Tetragonal Ta3Nb4 from first principles

The starting structure is a guess, made by putting other elements into another crystal's structure, and relaxing or resizing it with learned potentials.

Method
The geometry is from r2SCAN (our DFT code, 500 eV cutoff) under symmetry constraints. Values from the hybrid HSE06 (our DFT code) and PBEsol (our DFT code) follow a separate relaxation.

Computing times, on virtual CPUs of a shared AMD EPYC server
Method | k-points | One run
r2SCAN (our DFT code) | 11×11×11 | 76 s on 1 CPU
PBEsol (our DFT code) | 11×11×11 | 49 s on 1 CPU
mBEEF (VASP) | 11×11×11 | not given
r2SCAN+D3(BJ) (our DFT code) | 11×11×11 | 47 s on 1 CPU
HSE06 (our DFT code) | 9×9×9 | 42 s on 12 CPUs
HSEsol (our DFT code) | 9×9×9 | 35 s on 12 CPUs
One run is the wall time to compute the 7-atom cell from scratch, at fixed geometry with those k-points, plus any analysis of its bands, orbitals and charges, which differs between methods.

HSE06 tends to make a metal's bands too wide and its moments too large, so a GGA is often nearer to measurement. The density of states is a broadened average over interpolated bands, and can be 20% or more from the value at the Fermi level itself. The k-mesh alone can make changes of about 3% in the density of states, so its trend here is hardly resolved.

Structure
data_Ta3Nb4
_symmetry_space_group_name_H-M 'I4/mmm'
_symmetry_Int_Tables_number 139
_cell_length_a 3.307
_cell_length_b 3.307
_cell_length_c 23.093
_cell_angle_alpha 90
_cell_angle_beta 90
_cell_angle_gamma 90
loop_
_atom_site_label
_atom_site_fract_x
_atom_site_fract_y
_atom_site_fract_z
Nb1 0 0 0.2853
Nb2 0 0 0.4286
Ta1 0 0 0
Ta2 0 0 0.1428

Properties
Formation energy (eV/atom): r2SCAN gives 0.003, HSE06 gives 0.001, PBEsol gives 0.000
Volume per atom (Å³): r2SCAN gives 18.04, HSE06 gives 17.93, PBEsol gives 17.59
Bulk modulus (GPa): HSE06 gives 191, PBEsol gives 193
Density of states at E_F (states/eV per atom): r2SCAN gives 1.42, HSE06 gives 1.14, PBEsol gives 1.47
Shear modulus (GPa): PBEsol gives 51
Debye temperature from elasticity (K): PBEsol gives 264

It has no band gap in r2SCAN, and the states at the Fermi level are mainly Nb d and Ta d. It has none in HSE06 or HSEsol either. The machine-learned potential PET-OMat-S disagrees on the shear modulus, giving 14 GPa.

Stability
At 0 K, r2SCAN finds no imaginary vibration at the zone centre.